Relaxed structures from a DFT study of these cases:
- the reaction O-H* + HfCl4 → O-HfCl3* + HCl at a full inhibitor layer of acetic acid (bound by AcOH + OH* → C2H3O2* + H2O; 3.4 per nm²), less one molecule per cell, on amorphous SiO2 with 4.1 OH per nm²
- HfCl4 adsorbed on a full inhibitor layer of acetic acid (bound by AcOH + OH* → C2H3O2* + H2O; 3.4 per nm²), less one molecule per cell, on amorphous SiO2 with 4.1 OH per nm²
- the reaction [C2H3O2]* + HfCl4 → Cl* + [C2H3O2]HfCl3 at a full inhibitor layer of acetic acid (bound by AcOH + OH* → C2H3O2* + H2O; 3.4 per nm²), less one molecule per cell, on amorphous SiO2 with 4.1 OH per nm²
- the reaction [C2H3O2]* + HfCl4 → Cl* + [C2H3O2]HfCl3 at a full inhibitor layer of acetic acid (bound by AcOH + OH* → C2H3O2* + H2O; 3.4 per nm²) on amorphous SiO2 with 4.1 OH per nm²
- the reaction O-H* + HfCl4 → O-HfCl3* + HCl at a full inhibitor layer of acetic acid (bound by AcOH + OH* → C2H3O2* + H2O; 3.4 per nm²) on amorphous SiO2 with 4.1 OH per nm²
- HfCl4 adsorbed on a full inhibitor layer of acetic acid (bound by AcOH + OH* → C2H3O2* + H2O; 3.4 per nm²) on amorphous SiO2 with 4.1 OH per nm²

They can include metastable forms and reference structures, such as a clean host or a free molecule. Learned potentials proposed many of the starting structures, and made any amorphous part.

A slab (C8H20O64Si29), relaxed in r2SCAN+rVV10 with the first 34 atoms held:
121
Lattice="12.0481 0 0 -0.1842 12.0409 0 0 0 27.5" pbc="T T F"
H 6.495 8.504 6
H 1.397 2.37 6.221
H 5.891 4.253 6.189
H 11.44 11.547 6.235
O 0.269 11.591 6.618
O 0.771 2.226 6.933
O 8.161 3.645 7.092
H 10.633 4.226 7.212
Si 6.606 3.958 7.436
Si 6.571 8.685 7.449
Si 0.771 0.764 7.654
O 7.192 10.182 7.743
H 2.94 4.14 7.884
Si 9.444 3.98 8.027
O 5.941 2.668 8.148
O 7.549 7.546 8.092
O 5.076 8.57 8.086
O 2.237 0.405 8.21
O 6.488 5.182 8.481
O 9.145 0.083 8.704
O 11.695 0.874 8.784
O 9.067 5.368 8.81
O 3.884 10.753 8.875
O 9.703 2.679 8.951
Si 7.654 6.183 8.968
Si 7.948 10.878 9
Si 3.326 0.06 9.347
Si 10.2 1.178 9.301
Si 4.285 9.267 9.312
O 8.806 9.659 9.647
O 2.968 8.441 9.835
O 6.863 11.426 10.101
O 5.329 9.28 10.562
O 2.308 11.819 10.685
Si 3.001 4.298 9.326
O 3.007 5.893 9.468
O 4.472 1.163 9.663
Si 5.351 2.522 9.655
O 4.367 3.746 9.988
O 1.789 3.578 10.128
O 7.315 6.459 10.523
Si 2.845 7.023 10.58
O 6.539 2.662 10.757
O 10.339 1.102 10.906
Si 9.202 9.486 11.218
O 1.411 6.778 11.296
O 10.686 10.016 11.494
O 11.742 3.281 11.568
O 4.134 7.04 11.585
Si 1.313 3.314 11.658
O 9.008 7.975 11.742
Si 7.106 11.491 11.712
O 9.047 3.182 11.757
Si 10.46 2.369 11.924
Si 4.972 8.406 11.92
Si 7.599 2.474 11.959
Si 7.671 7.086 11.962
Si 2.006 0.291 12.133
O 7.897 0.893 12.052
O 8.194 10.385 12.094
O 1.97 1.922 12.207
O 0.324 11.814 12.355
O 6.408 7.961 12.522
O 1.763 4.569 12.606
Si 1.228 6.103 12.774
Si 11.416 10.61 12.806
O 5.881 11.268 12.752
O 4 9.256 12.89
O 7.975 5.938 13.048
O 2.753 11.618 13.254
O 10.734 1.82 13.408
O 7.044 2.87 13.439
O 11.763 6.065 13.384
O 0.216 9.355 13.366
O 1.967 7.234 13.692
O 10.375 11.26 13.884
Si 3.355 10.286 13.965
H 5.614 4.819 14.069
H 5.168 6.499 14.294
Si 1.15 8.48 14.36
Si 5.89 11.385 14.391
Si 10.244 0.711 14.473
Si 8.558 5.701 14.533
O 9.197 4.22 14.573
O 8.675 1.044 14.73
Si 7.331 1.931 14.742
O 6.105 0.891 14.808
C 5.22 5.53 14.796
Si 11.308 6.487 14.896
O 9.726 6.786 14.883
O 2.267 9.515 14.893
O 7.153 10.488 14.951
O 4.53 10.752 14.957
H 4.226 5.236 15.121
H 9.504 3.882 15.434
O 0.107 7.784 15.403
O 1.632 4.998 15.487
O 7.439 5.943 15.695
H 9.445 9.577 15.721
O 11.02 0.831 15.885
O 11.516 5.252 15.99
C 6.128 5.645 15.976
O 7.208 2.814 16.127
C 0.681 4.667 16.153
C 7.645 10.584 16.223
H 8.215 8.554 16.431
H 10.593 1.435 16.507
C 8.675 9.542 16.492
H 0.565 2.633 16.655
O 9.273 2.914 16.995
O 7.265 11.427 16.994
O 5.796 5.545 17.122
C 8.066 2.89 17.162
C 0.687 3.585 17.179
H 9.108 9.692 17.476
H 1.653 3.566 17.677
H 11.919 3.696 17.889
C 7.381 2.979 18.473
H 6.724 3.852 18.456
H 6.752 2.096 18.6
H 8.108 3.055 19.274

A slab (C8H20O64Si29), relaxed in r2SCAN+rVV10 with the first 34 atoms held:
121
Lattice="12.0481 0 0 -0.1842 12.0409 0 0 0 27.5" pbc="T T F"
H 6.495 8.504 6
H 1.397 2.37 6.221
H 5.891 4.253 6.189
H 11.44 11.547 6.235
O 0.269 11.591 6.618
O 0.771 2.226 6.933
O 8.161 3.645 7.092
H 10.633 4.226 7.212
Si 6.606 3.958 7.436
Si 6.571 8.685 7.449
Si 0.771 0.764 7.654
O 7.192 10.182 7.743
H 2.94 4.14 7.884
Si 9.444 3.98 8.027
O 5.941 2.668 8.148
O 7.549 7.546 8.092
O 5.076 8.57 8.086
O 2.237 0.405 8.21
O 6.488 5.182 8.481
O 9.145 0.083 8.704
O 11.695 0.874 8.784
O 9.067 5.368 8.81
O 3.884 10.753 8.875
O 9.703 2.679 8.951
Si 7.654 6.183 8.968
Si 7.948 10.878 9
Si 3.326 0.06 9.347
Si 10.2 1.178 9.301
Si 4.285 9.267 9.312
O 8.806 9.659 9.647
O 2.968 8.441 9.835
O 6.863 11.426 10.101
O 5.329 9.28 10.562
O 2.308 11.819 10.685
Si 3.005 4.294 9.331
O 3.006 5.889 9.475
O 4.472 1.162 9.66
Si 5.357 2.517 9.658
O 4.376 3.745 9.991
O 1.795 3.573 10.134
O 7.301 6.464 10.516
Si 2.841 7.023 10.584
O 6.547 2.633 10.763
O 10.344 1.104 10.906
Si 9.203 9.473 11.214
O 1.408 6.784 11.302
O 10.689 10.002 11.477
O 11.741 3.276 11.576
O 4.133 7.04 11.586
Si 1.312 3.312 11.665
O 9.013 7.959 11.732
Si 7.116 11.484 11.708
O 9.047 3.167 11.791
Si 10.467 2.356 11.945
Si 4.972 8.405 11.917
Si 7.602 2.448 11.973
Si 7.668 7.083 11.954
Si 2.006 0.29 12.136
O 7.931 0.872 12.062
O 8.175 10.352 12.087
O 1.973 1.921 12.211
O 0.324 11.812 12.355
O 6.409 7.962 12.523
O 1.754 4.575 12.608
O 5.88 11.3 12.748
Si 1.215 6.107 12.781
Si 11.402 10.613 12.794
O 4.006 9.26 12.886
O 7.961 5.923 13.027
O 2.762 11.62 13.258
O 10.762 1.807 13.425
O 7.003 2.817 13.443
O 11.747 6.08 13.383
O 0.22 9.372 13.362
O 1.958 7.235 13.701
O 10.311 11.253 13.819
H 5.207 6.292 13.997
Si 3.364 10.286 13.965
H 5.616 4.599 14.157
Si 1.143 8.49 14.358
Si 5.927 11.361 14.383
Si 10.252 0.692 14.481
Si 8.537 5.706 14.516
O 9.165 4.225 14.584
C 5.205 5.454 14.695
O 8.718 1.133 14.788
Si 7.339 1.947 14.783
O 6.175 0.832 14.918
Si 11.281 6.511 14.891
O 9.694 6.805 14.863
O 2.274 9.516 14.892
O 7.216 10.502 14.886
H 4.185 5.253 15.018
O 4.56 10.733 14.952
O 0.088 7.805 15.395
H 9.433 3.89 15.466
O 1.574 4.95 15.477
O 7.388 5.97 15.652
O 11.148 0.835 15.821
C 6.046 5.797 15.879
O 11.472 5.29 15.996
O 7.113 2.877 16.123
C 7.8 10.271 16.102
C 0.617 4.661 16.156
O 8.819 10.828 16.409
H 10.87 0.248 16.531
H 7.359 8.25 16.498
H 11.978 2.796 16.853
C 7.106 9.23 16.913
H 6.022 9.334 16.855
O 5.637 5.959 16.995
O 9.122 3.233 17.067
C 7.919 3.154 17.175
C 0.57 3.61 17.206
H 1.572 3.236 17.398
H 7.45 9.266 17.944
H 0.113 4.005 18.113
H 6.565 4.304 18.296
C 7.153 3.392 18.428
H 6.449 2.577 18.601
H 7.836 3.505 19.265

A slab (C8Cl4H20HfO64Si29), relaxed in r2SCAN+rVV10 with the first 34 atoms held:
126
Lattice="12.0481 0 0 -0.1842 12.0409 0 0 0 27.5" pbc="T T F"
H 6.495 8.504 6
H 1.397 2.37 6.221
H 5.891 4.253 6.189
H 11.44 11.547 6.235
O 0.269 11.591 6.618
O 0.771 2.226 6.933
O 8.161 3.645 7.092
H 10.633 4.226 7.212
Si 6.606 3.958 7.436
Si 6.571 8.685 7.449
Si 0.771 0.764 7.654
O 7.192 10.182 7.743
H 2.94 4.14 7.884
Si 9.444 3.98 8.027
O 5.941 2.668 8.148
O 7.549 7.546 8.092
O 5.076 8.57 8.086
O 2.237 0.405 8.21
O 6.488 5.182 8.481
O 9.145 0.083 8.704
O 11.695 0.874 8.784
O 9.067 5.368 8.81
O 3.884 10.753 8.875
O 9.703 2.679 8.951
Si 7.654 6.183 8.968
Si 7.948 10.878 9
Si 3.326 0.06 9.347
Si 10.2 1.178 9.301
Si 4.285 9.267 9.312
O 8.806 9.659 9.647
O 2.968 8.441 9.835
O 6.863 11.426 10.101
O 5.329 9.28 10.562
O 2.308 11.819 10.685
Si 3.003 4.293 9.329
O 3.016 5.889 9.464
O 4.475 1.16 9.662
Si 5.355 2.517 9.656
O 4.372 3.741 9.991
O 1.791 3.577 10.135
O 7.298 6.473 10.513
Si 2.843 7.019 10.576
O 6.55 2.64 10.755
O 10.343 1.106 10.911
Si 9.205 9.477 11.214
O 1.407 6.77 11.283
O 10.688 10.014 11.476
O 11.747 3.264 11.592
O 4.134 7.035 11.581
Si 1.319 3.31 11.669
O 9.009 7.965 11.738
Si 7.119 11.488 11.705
O 9.047 3.168 11.801
Si 4.966 8.403 11.915
Si 10.466 2.355 11.956
Si 7.597 2.454 11.97
Si 7.662 7.088 11.951
Si 2.018 0.29 12.14
O 7.927 0.878 12.055
O 8.178 10.358 12.092
O 1.991 1.922 12.213
O 0.332 11.824 12.36
O 6.405 7.967 12.526
O 1.759 4.573 12.608
O 5.882 11.299 12.745
Si 1.211 6.104 12.766
Si 11.407 10.624 12.791
O 3.995 9.255 12.879
O 7.949 5.919 13.015
O 2.777 11.613 13.254
O 6.98 2.819 13.434
O 11.737 6.078 13.351
O 0.216 9.382 13.364
O 10.746 1.819 13.452
O 1.95 7.242 13.674
O 10.32 11.271 13.816
H 5.165 6.271 13.976
Si 3.353 10.273 13.97
H 5.617 4.595 14.184
Si 1.134 8.483 14.351
Si 5.894 11.376 14.372
Si 10.215 0.697 14.485
Si 8.524 5.703 14.505
O 9.14 4.218 14.572
C 5.19 5.455 14.699
O 8.659 1.1 14.754
Si 7.3 1.954 14.78
O 9.686 6.797 14.843
O 6.13 0.838 14.912
Si 11.273 6.497 14.865
O 2.268 9.499 14.893
O 7.225 10.544 14.886
O 4.572 10.686 14.948
H 4.177 5.244 15.036
H 9.433 3.884 15.446
O 0.08 7.785 15.373
O 1.586 5.01 15.452
O 7.379 5.987 15.638
O 10.907 0.723 15.942
C 6.029 5.865 15.862
O 11.469 5.268 15.953
C 7.784 10.185 16.029
O 7.096 2.881 16.12
C 0.64 4.69 16.134
O 8.903 10.613 16.296
H 7.408 8.208 16.587
Cl 2.347 0.326 16.651
H 5.989 9.251 16.722
H 0.082 2.783 16.804
C 7.066 9.209 16.876
O 9.135 3.165 17.018
O 5.616 6.125 16.957
C 7.93 3.16 17.154
C 0.623 3.651 17.19
H 1.485 11.403 17.173
H 1.633 3.352 17.451
Hf 10.219 11.871 17.591
Cl 11.528 9.927 17.819
H 7.329 9.36 17.92
H 0.07 3.996 18.061
H 6.742 4.49 18.26
C 7.205 3.508 18.4
Cl 8.281 0.207 18.613
H 6.404 2.794 18.584
Cl 11.586 1.105 19.149
H 7.901 3.539 19.232

A slab (C8Cl3H19HfO64Si29), relaxed in r2SCAN+rVV10 with the first 34 atoms held:
124
Lattice="12.0481 0 0 -0.1842 12.0409 0 0 0 27.5" pbc="T T F"
H 6.495 8.504 6
H 1.397 2.37 6.221
H 5.891 4.253 6.189
H 11.44 11.547 6.235
O 0.269 11.591 6.618
O 0.771 2.226 6.933
O 8.161 3.645 7.092
H 10.633 4.226 7.212
Si 6.606 3.958 7.436
Si 6.571 8.685 7.449
Si 0.771 0.764 7.654
O 7.192 10.182 7.743
H 2.94 4.14 7.884
Si 9.444 3.98 8.027
O 5.941 2.668 8.148
O 7.549 7.546 8.092
O 5.076 8.57 8.086
O 2.237 0.405 8.21
O 6.488 5.182 8.481
O 9.145 0.083 8.704
O 11.695 0.874 8.784
O 9.067 5.368 8.81
O 3.884 10.753 8.875
O 9.703 2.679 8.951
Si 7.654 6.183 8.968
Si 7.948 10.878 9
Si 3.326 0.06 9.347
Si 10.2 1.178 9.301
Si 4.285 9.267 9.312
O 8.806 9.659 9.647
O 2.968 8.441 9.835
O 6.863 11.426 10.101
O 5.329 9.28 10.562
O 2.308 11.819 10.685
Si 3.006 4.294 9.33
O 3.022 5.889 9.466
O 4.476 1.158 9.662
Si 5.358 2.515 9.658
O 4.373 3.739 9.992
O 1.79 3.581 10.135
O 7.296 6.47 10.513
Si 2.844 7.019 10.576
O 6.551 2.635 10.761
O 10.344 1.104 10.91
Si 9.201 9.473 11.213
O 1.408 6.771 11.282
O 10.686 10.005 11.467
O 11.745 3.264 11.593
O 4.132 7.039 11.585
Si 1.316 3.314 11.667
O 9.008 7.961 11.736
Si 7.116 11.486 11.706
O 9.051 3.16 11.809
Si 4.968 8.404 11.917
Si 10.47 2.347 11.962
Si 7.601 2.449 11.976
Si 7.661 7.085 11.952
Si 2.007 0.293 12.133
O 7.93 0.872 12.059
O 8.171 10.351 12.091
O 1.984 1.924 12.211
O 0.322 11.823 12.347
O 6.406 7.966 12.525
O 1.759 4.576 12.607
O 5.876 11.306 12.745
Si 1.215 6.108 12.767
Si 11.405 10.617 12.78
O 4.004 9.264 12.884
O 7.947 5.918 13.017
O 11.74 6.083 13.349
O 2.757 11.62 13.258
O 6.99 2.812 13.443
O 0.223 9.381 13.35
O 10.762 1.804 13.454
O 1.956 7.248 13.672
O 10.314 11.255 13.803
H 5.174 6.275 13.983
Si 3.348 10.28 13.963
H 5.623 4.598 14.198
Si 1.137 8.488 14.348
Si 5.889 11.38 14.373
Si 10.236 0.677 14.491
Si 8.529 5.706 14.506
O 9.149 4.222 14.569
C 5.197 5.461 14.709
O 8.688 1.105 14.765
Si 7.327 1.953 14.788
O 9.689 6.802 14.841
O 6.159 0.835 14.927
Si 11.276 6.504 14.863
O 2.264 9.514 14.89
O 7.184 10.498 14.884
H 4.184 5.254 15.048
O 4.545 10.731 14.951
H 9.446 3.891 15.443
O 1.589 5.01 15.437
O 0.083 7.791 15.368
O 7.388 5.988 15.645
O 10.963 0.671 15.93
O 11.475 5.27 15.946
C 6.038 5.875 15.869
C 7.764 10.226 16.047
O 7.123 2.878 16.13
C 0.64 4.678 16.108
O 8.853 10.729 16.288
H 0.033 2.768 16.734
H 7.438 8.255 16.652
H 6.009 9.274 16.813
C 7.09 9.255 16.936
O 9.164 3.185 17.017
O 5.626 6.144 16.963
C 0.616 3.604 17.129
C 7.961 3.17 17.159
H 1.624 3.27 17.354
Hf 10.319 11.809 17.604
Cl 11.293 9.705 17.867
H 0.1 3.938 18.028
H 7.383 9.43 17.969
H 6.746 4.482 18.258
C 7.236 3.515 18.406
H 6.457 2.781 18.607
Cl 8.485 0.269 18.75
Cl 11.922 0.94 19.044
H 7.938 3.575 19.233

A slab (C8H20O64Si29), relaxed in r2SCAN+rVV10 with the first 34 atoms held:
121
Lattice="12.0481 0 0 -0.1842 12.0409 0 0 0 27.5" pbc="T T F"
H 6.495 8.504 6
H 1.397 2.37 6.221
H 5.891 4.253 6.189
H 11.44 11.547 6.235
O 0.269 11.591 6.618
O 0.771 2.226 6.933
O 8.161 3.645 7.092
H 10.633 4.226 7.212
Si 6.606 3.958 7.436
Si 6.571 8.685 7.449
Si 0.771 0.764 7.654
O 7.192 10.182 7.743
H 2.94 4.14 7.884
Si 9.444 3.98 8.027
O 5.941 2.668 8.148
O 7.549 7.546 8.092
O 5.076 8.57 8.086
O 2.237 0.405 8.21
O 6.488 5.182 8.481
O 9.145 0.083 8.704
O 11.695 0.874 8.784
O 9.067 5.368 8.81
O 3.884 10.753 8.875
O 9.703 2.679 8.951
Si 7.654 6.183 8.968
Si 7.948 10.878 9
Si 3.326 0.06 9.347
Si 10.2 1.178 9.301
Si 4.285 9.267 9.312
O 8.806 9.659 9.647
O 2.968 8.441 9.835
O 6.863 11.426 10.101
O 5.329 9.28 10.562
O 2.308 11.819 10.685
Si 3 4.298 9.327
O 3.004 5.892 9.468
O 4.471 1.164 9.661
Si 5.352 2.522 9.656
O 4.369 3.748 9.987
O 1.79 3.574 10.127
O 7.314 6.46 10.522
Si 2.844 7.023 10.581
O 6.538 2.66 10.76
O 10.339 1.101 10.905
Si 9.201 9.483 11.218
O 1.41 6.779 11.298
O 10.687 10.01 11.492
O 11.741 3.28 11.567
O 4.134 7.039 11.584
Si 1.312 3.312 11.658
O 9.008 7.972 11.742
Si 7.106 11.489 11.712
O 9.047 3.18 11.756
Si 10.46 2.367 11.925
Si 4.971 8.406 11.92
Si 7.599 2.472 11.962
Si 7.669 7.084 11.962
Si 2.004 0.29 12.133
O 7.898 0.891 12.052
O 8.194 10.383 12.093
O 1.968 1.92 12.206
O 0.322 11.813 12.348
O 6.408 7.962 12.521
O 1.762 4.569 12.603
Si 1.226 6.102 12.775
Si 11.418 10.607 12.803
O 5.881 11.267 12.753
O 3.997 9.256 12.888
O 7.97 5.933 13.045
O 2.749 11.616 13.255
O 10.735 1.818 13.409
O 7.046 2.864 13.443
O 11.76 6.066 13.38
O 0.223 9.354 13.359
O 1.967 7.231 13.694
O 10.377 11.255 13.881
Si 3.354 10.284 13.966
H 5.61 4.784 14.078
H 5.172 6.472 14.265
Si 1.15 8.478 14.359
Si 5.892 11.38 14.393
Si 10.247 0.706 14.473
Si 8.554 5.699 14.53
O 9.204 4.221 14.566
O 8.678 1.038 14.73
Si 7.335 1.925 14.747
O 6.109 0.885 14.811
C 5.216 5.514 14.788
Si 11.302 6.488 14.892
O 9.72 6.788 14.877
O 2.266 9.513 14.894
O 7.154 10.478 14.946
O 4.529 10.751 14.956
H 4.218 5.232 15.116
H 9.506 3.878 15.426
O 0.1 7.787 15.398
O 1.622 4.997 15.474
O 7.434 5.936 15.691
H 9.453 9.576 15.714
O 11.028 0.822 15.882
O 11.509 5.254 15.987
C 6.12 5.645 15.97
O 7.214 2.812 16.129
C 0.674 4.666 16.146
C 7.645 10.57 16.22
H 8.226 8.542 16.418
H 10.613 1.439 16.5
C 8.681 9.533 16.485
H 0.622 2.629 16.651
O 9.282 2.911 16.992
O 7.257 11.407 16.994
O 5.784 5.559 17.116
C 8.075 2.9 17.161
C 0.689 3.588 17.174
H 9.113 9.681 17.471
H 1.643 3.61 17.697
H 11.9 3.669 17.862
H 6.742 3.901 18.435
C 7.392 3.023 18.471
H 6.753 2.149 18.618
H 8.12 3.108 19.272

A slab (C8Cl4H20HfO64Si29), relaxed in r2SCAN+rVV10 with the first 34 atoms held:
126
Lattice="12.0481 0 0 -0.1842 12.0409 0 0 0 27.5" pbc="T T F"
H 6.495 8.504 6
H 1.397 2.37 6.221
H 5.891 4.253 6.189
H 11.44 11.547 6.235
O 0.269 11.591 6.618
O 0.771 2.226 6.933
O 8.161 3.645 7.092
H 10.633 4.226 7.212
Si 6.606 3.958 7.436
Si 6.571 8.685 7.449
Si 0.771 0.764 7.654
O 7.192 10.182 7.743
H 2.94 4.14 7.884
Si 9.444 3.98 8.027
O 5.941 2.668 8.148
O 7.549 7.546 8.092
O 5.076 8.57 8.086
O 2.237 0.405 8.21
O 6.488 5.182 8.481
O 9.145 0.083 8.704
O 11.695 0.874 8.784
O 9.067 5.368 8.81
O 3.884 10.753 8.875
O 9.703 2.679 8.951
Si 7.654 6.183 8.968
Si 7.948 10.878 9
Si 3.326 0.06 9.347
Si 10.2 1.178 9.301
Si 4.285 9.267 9.312
O 8.806 9.659 9.647
O 2.968 8.441 9.835
O 6.863 11.426 10.101
O 5.329 9.28 10.562
O 2.308 11.819 10.685
Si 3.003 4.297 9.323
O 3.015 5.892 9.462
O 4.472 1.163 9.663
Si 5.35 2.523 9.654
O 4.365 3.745 9.991
O 1.786 3.573 10.111
O 7.32 6.451 10.528
Si 2.838 7.022 10.571
O 6.539 2.671 10.753
O 10.333 1.099 10.906
Si 9.203 9.487 11.219
O 1.39 6.773 11.259
O 11.738 3.279 11.549
O 10.688 10.011 11.499
Si 1.307 3.312 11.64
O 4.118 7.041 11.588
O 8.998 7.977 11.747
Si 7.108 11.492 11.711
O 9.049 3.188 11.751
Si 10.458 2.371 11.918
Si 4.96 8.409 11.925
Si 7.598 2.484 11.955
Si 7.658 7.092 11.968
Si 2.004 0.294 12.132
O 7.884 0.901 12.052
O 8.206 10.396 12.094
O 1.972 1.928 12.202
O 0.318 11.826 12.345
O 6.395 7.961 12.522
O 1.751 4.576 12.579
Si 1.208 6.109 12.741
Si 11.415 10.621 12.808
O 5.89 11.25 12.752
O 3.983 9.274 12.871
O 7.958 5.958 13.078
O 2.744 11.627 13.261
O 10.736 1.838 13.407
O 7.055 2.895 13.433
O 11.756 6.058 13.372
O 0.224 9.375 13.37
H 4.203 5.37 13.52
O 1.953 7.242 13.645
O 10.376 11.277 13.884
Si 3.359 10.293 13.965
H 5.442 4.4 14.342
Si 1.168 8.489 14.345
H 3.764 3.86 14.387
C 4.405 4.74 14.381
Si 5.892 11.392 14.39
Si 10.238 0.728 14.469
Si 8.596 5.756 14.54
O 9.197 4.266 14.617
O 8.669 1.063 14.716
Si 7.318 1.94 14.729
O 6.086 0.91 14.761
O 9.76 6.851 14.835
Si 11.332 6.508 14.885
O 2.28 9.514 14.894
O 7.164 10.532 14.987
O 4.533 10.763 14.952
O 1.567 4.978 15.44
O 0.142 7.788 15.397
H 9.448 3.904 15.489
C 4.224 5.491 15.635
O 4.076 6.762 15.658
O 10.998 0.853 15.891
H 8.716 8.859 15.949
O 11.486 5.29 16.01
Cl 7.239 6.116 16.023
O 7.183 2.805 16.118
C 0.64 4.691 16.164
C 7.647 10.698 16.255
H 9.694 10.249 16.434
H 10.555 1.447 16.511
C 8.739 9.738 16.585
H 0.45 2.696 16.779
O 4.281 4.916 16.781
O 9.233 2.943 17.008
O 7.239 11.566 16.985
C 8.025 2.862 17.163
C 0.677 3.663 17.238
H 1.684 3.608 17.647
H 8.668 9.467 17.637
Hf 4.089 6.79 17.792
Cl 5.144 8.867 17.751
H 11.987 3.863 18.01
H 6.464 3.497 18.445
Cl 1.867 7.037 18.386
C 7.327 2.83 18.469
H 6.948 1.814 18.609
H 8.005 3.091 19.276
Cl 5.204 5.814 19.607

A slab (C6ClH17O62Si29), relaxed in r2SCAN+rVV10 with the first 34 atoms held:
115
Lattice="12.0481 0 0 -0.1842 12.0409 0 0 0 27.5" pbc="T T F"
H 6.495 8.504 6
H 1.397 2.37 6.221
H 5.891 4.253 6.189
H 11.44 11.547 6.235
O 0.269 11.591 6.618
O 0.771 2.226 6.933
O 8.161 3.645 7.092
H 10.633 4.226 7.212
Si 6.606 3.958 7.436
Si 6.571 8.685 7.449
Si 0.771 0.764 7.654
O 7.192 10.182 7.743
H 2.94 4.14 7.884
Si 9.444 3.98 8.027
O 5.941 2.668 8.148
O 7.549 7.546 8.092
O 5.076 8.57 8.086
O 2.237 0.405 8.21
O 6.488 5.182 8.481
O 9.145 0.083 8.704
O 11.695 0.874 8.784
O 9.067 5.368 8.81
O 3.884 10.753 8.875
O 9.703 2.679 8.951
Si 7.654 6.183 8.968
Si 7.948 10.878 9
Si 3.326 0.06 9.347
Si 10.2 1.178 9.301
Si 4.285 9.267 9.312
O 8.806 9.659 9.647
O 2.968 8.441 9.835
O 6.863 11.426 10.101
O 5.329 9.28 10.562
O 2.308 11.819 10.685
Si 2.999 4.298 9.326
O 2.999 5.892 9.466
O 4.471 1.164 9.663
Si 5.35 2.524 9.655
O 4.366 3.748 9.986
O 1.788 3.575 10.128
O 7.316 6.461 10.521
Si 2.846 7.023 10.579
O 6.537 2.664 10.759
O 10.336 1.102 10.907
Si 9.204 9.491 11.217
O 1.41 6.78 11.296
O 10.689 10.02 11.496
O 11.741 3.279 11.569
O 4.135 7.036 11.58
Si 1.313 3.312 11.658
O 9.01 7.981 11.741
Si 7.106 11.494 11.711
O 9.044 3.186 11.759
Si 10.456 2.372 11.921
Si 4.973 8.399 11.921
Si 7.593 2.481 11.964
Si 7.673 7.091 11.957
Si 2.009 0.29 12.135
O 7.89 0.899 12.057
O 8.201 10.394 12.094
O 1.969 1.92 12.209
O 0.328 11.813 12.363
O 6.412 7.958 12.521
O 1.758 4.568 12.607
O 5.881 11.263 12.748
Si 1.231 6.102 12.773
Si 11.415 10.613 12.812
O 3.995 9.255 12.881
O 8.01 5.938 13.03
O 2.758 11.618 13.256
O 10.722 1.831 13.412
O 7.046 2.879 13.445
O 11.767 6.06 13.391
O 0.206 9.355 13.379
O 1.964 7.235 13.693
O 10.373 11.268 13.887
Si 3.359 10.281 13.96
Si 1.152 8.481 14.362
Si 5.889 11.382 14.386
Si 10.234 0.718 14.471
Si 8.554 5.733 14.527
O 9.152 4.239 14.633
O 8.666 1.049 14.743
Si 7.318 1.933 14.74
O 6.097 0.888 14.799
Si 11.32 6.488 14.901
O 9.737 6.799 14.885
O 2.267 9.518 14.892
O 7.177 10.507 14.937
O 4.537 10.739 14.954
O 0.117 7.781 15.415
H 9.485 3.929 15.492
O 1.62 4.995 15.516
H 8.929 8.959 15.725
O 11.001 0.84 15.892
Cl 7.049 6.097 15.85
O 11.498 5.249 15.997
O 7.177 2.78 16.15
C 0.663 4.656 16.165
C 7.631 10.605 16.217
H 10.563 1.453 16.499
C 8.812 9.73 16.48
H 9.706 10.358 16.482
H 0.517 2.616 16.639
O 9.232 2.907 17.044
O 7.127 11.351 17.019
C 8.02 2.905 17.177
C 0.652 3.56 17.175
H 8.716 9.293 17.473
H 1.618 3.52 17.673
H 11.886 3.672 17.887
H 6.583 3.871 18.389
C 7.314 3.067 18.477
H 6.76 2.148 18.682
H 8.022 3.269 19.273
